Relaxed surfaces of HfTi2N3 (Immm)

Miller indices refer to the conventional cell with roughly a = 3.1 Å, b = 4.3 Å, c = 9.3 Å. A slab's termination, or an adsorbate's site, needn't be the most stable one. Unless it was free, the lattice is the bulk crystal's, which may come from another functional.

A (010) slab (4 Hf, 12 N and 8 Ti atoms), relaxed in RPBE:
24
Lattice="3.1083 0 0 0 9.3241 0 0 0 21.5861" pbc="T T F"
N 1.554 1.596 7.461
N 1.554 4.662 7.465
N 1.554 7.728 7.461
Hf 0 0 7.568
Ti 0 3.15 7.666
Ti 0 6.174 7.666
N 0 0 9.623
N 0 3.07 9.692
Hf 1.554 4.662 9.735
N 0 6.254 9.692
Ti 1.554 1.61 9.755
Ti 1.554 7.714 9.755
Ti 0 3.052 11.831
Ti 0 6.272 11.831
Hf 0 0 11.851
N 1.554 1.592 11.894
N 1.554 7.732 11.894
N 1.554 4.662 11.963
Ti 1.554 1.512 13.921
Ti 1.554 7.812 13.921
Hf 1.554 4.662 14.018
N 0 0 14.121
N 0 3.066 14.125
N 0 6.258 14.125

A (010) slab with O added as an adsorbate (8 Hf, 24 N, 1 O and 16 Ti atoms), relaxed in RPBE with the first 24 atoms held:
49
Lattice="6.2167 0 0 0 9.3241 0 0 0 21.5861" pbc="T T F"
N 1.554 1.596 6.211
N 4.663 1.596 6.211
N 1.554 4.662 6.215
N 4.663 4.662 6.215
N 1.554 7.728 6.211
N 4.663 7.728 6.211
Hf 0 0 6.318
Hf 3.108 0 6.318
Ti 0 3.15 6.416
Ti 3.108 3.15 6.416
Ti 0 6.174 6.416
Ti 3.108 6.174 6.416
N 0 0 8.373
N 3.108 0 8.373
N 0 3.07 8.442
N 3.108 3.07 8.442
N 0 6.254 8.442
N 3.108 6.254 8.442
Ti 1.554 1.61 8.505
Ti 4.663 1.61 8.505
Hf 1.554 4.662 8.485
Hf 4.663 4.662 8.485
Ti 1.554 7.714 8.505
Ti 4.663 7.714 8.505
Hf 0.023 0.026 10.613
Hf 3.085 0.026 10.613
Ti 0.026 3.023 10.577
Ti 3.082 3.023 10.577
Ti 0.001 6.268 10.583
Ti 3.108 6.268 10.583
N 1.554 1.586 10.65
N 4.663 1.589 10.663
N 1.554 4.654 10.709
N 4.663 4.659 10.715
N 1.554 7.733 10.659
N 4.663 7.744 10.664
Ti 4.663 1.514 12.69
Ti 1.554 7.769 12.679
Ti 4.663 7.784 12.67
N 3.129 3.064 12.839
N 6.196 3.064 12.839
Hf 1.554 4.623 12.768
Hf 4.663 4.653 12.767
N 3.134 9.277 12.842
N 6.191 9.277 12.842
N 0.006 6.238 12.865
N 3.103 6.238 12.865
Ti 1.554 1.472 13.331
O 1.554 1.532 14.978

A (010) slab with O added as an adsorbate (8 Hf, 24 N, 1 O and 16 Ti atoms), relaxed in RPBE with the first 24 atoms held:
49
Lattice="6.2167 0 0 0 9.3241 0 0 0 21.5861" pbc="T T F"
N 1.554 1.596 6.211
N 4.663 1.596 6.211
N 1.554 4.662 6.215
N 4.663 4.662 6.215
N 1.554 7.728 6.211
N 4.663 7.728 6.211
Hf 0 0 6.318
Hf 3.108 0 6.318
Ti 0 3.15 6.416
Ti 3.108 3.15 6.416
Ti 0 6.174 6.416
Ti 3.108 6.174 6.416
N 0 0 8.373
N 3.108 0 8.373
N 0 3.07 8.442
N 3.108 3.07 8.442
N 0 6.254 8.442
N 3.108 6.254 8.442
Ti 1.554 1.61 8.505
Ti 4.663 1.61 8.505
Hf 1.554 4.662 8.485
Hf 4.663 4.662 8.485
Ti 1.554 7.714 8.505
Ti 4.663 7.714 8.505
Hf 0 0 10.576
Hf 3.108 0 10.564
N 1.558 1.599 10.64
N 4.659 1.599 10.64
Ti 0 3.107 10.608
Ti 3.108 3.126 10.648
Ti 0 6.216 10.608
Ti 3.108 6.2 10.648
N 1.558 7.726 10.64
N 4.658 7.726 10.64
N 1.556 4.662 10.78
N 4.661 4.662 10.78
Ti 1.557 1.502 12.64
Ti 4.659 1.502 12.64
N 0 2.922 12.648
N 0 6.403 12.646
Ti 1.559 7.823 12.641
Ti 4.658 7.823 12.641
N 0 0 12.831
N 3.108 0 12.841
N 3.108 3.079 12.929
N 3.108 6.245 12.93
Hf 1.478 4.662 13.066
Hf 4.739 4.662 13.066
O 0 4.662 14.487

A (010) slab (8 Hf, 24 N and 16 Ti atoms), relaxed in RPBE with the first 24 atoms held:
48
Lattice="6.2167 0 0 0 9.3241 0 0 0 21.5861" pbc="T T F"
N 1.554 1.596 6.211
N 4.663 1.596 6.211
N 1.554 4.662 6.215
N 4.663 4.662 6.215
N 1.554 7.728 6.211
N 4.663 7.728 6.211
Hf 0 0 6.318
Hf 3.108 0 6.318
Ti 0 3.15 6.416
Ti 3.108 3.15 6.416
Ti 0 6.174 6.416
Ti 3.108 6.174 6.416
N 0 0 8.373
N 3.108 0 8.373
N 0 3.07 8.442
N 3.108 3.07 8.442
N 0 6.254 8.442
N 3.108 6.254 8.442
Ti 1.554 1.61 8.505
Ti 4.663 1.61 8.505
Hf 1.554 4.662 8.485
Hf 4.663 4.662 8.485
Ti 1.554 7.714 8.505
Ti 4.663 7.714 8.505
Hf 0 0 10.6
Hf 3.108 0 10.6
N 1.554 1.593 10.646
N 4.663 1.594 10.646
Ti 0 3.053 10.582
Ti 3.108 3.053 10.582
Ti 0 6.27 10.581
Ti 3.108 6.27 10.581
N 1.554 7.73 10.645
N 4.663 7.73 10.645
N 1.554 4.662 10.715
N 4.663 4.663 10.715
Ti 1.554 1.508 12.669
Ti 4.663 1.51 12.669
Ti 1.554 7.817 12.668
Ti 4.663 7.816 12.668
Hf 1.554 4.664 12.769
Hf 4.663 4.662 12.769
N 3.109 0.002 12.87
N 6.216 0.002 12.87
N 0 3.068 12.874
N 3.108 3.068 12.874
N 0 6.258 12.875
N 3.108 6.258 12.875
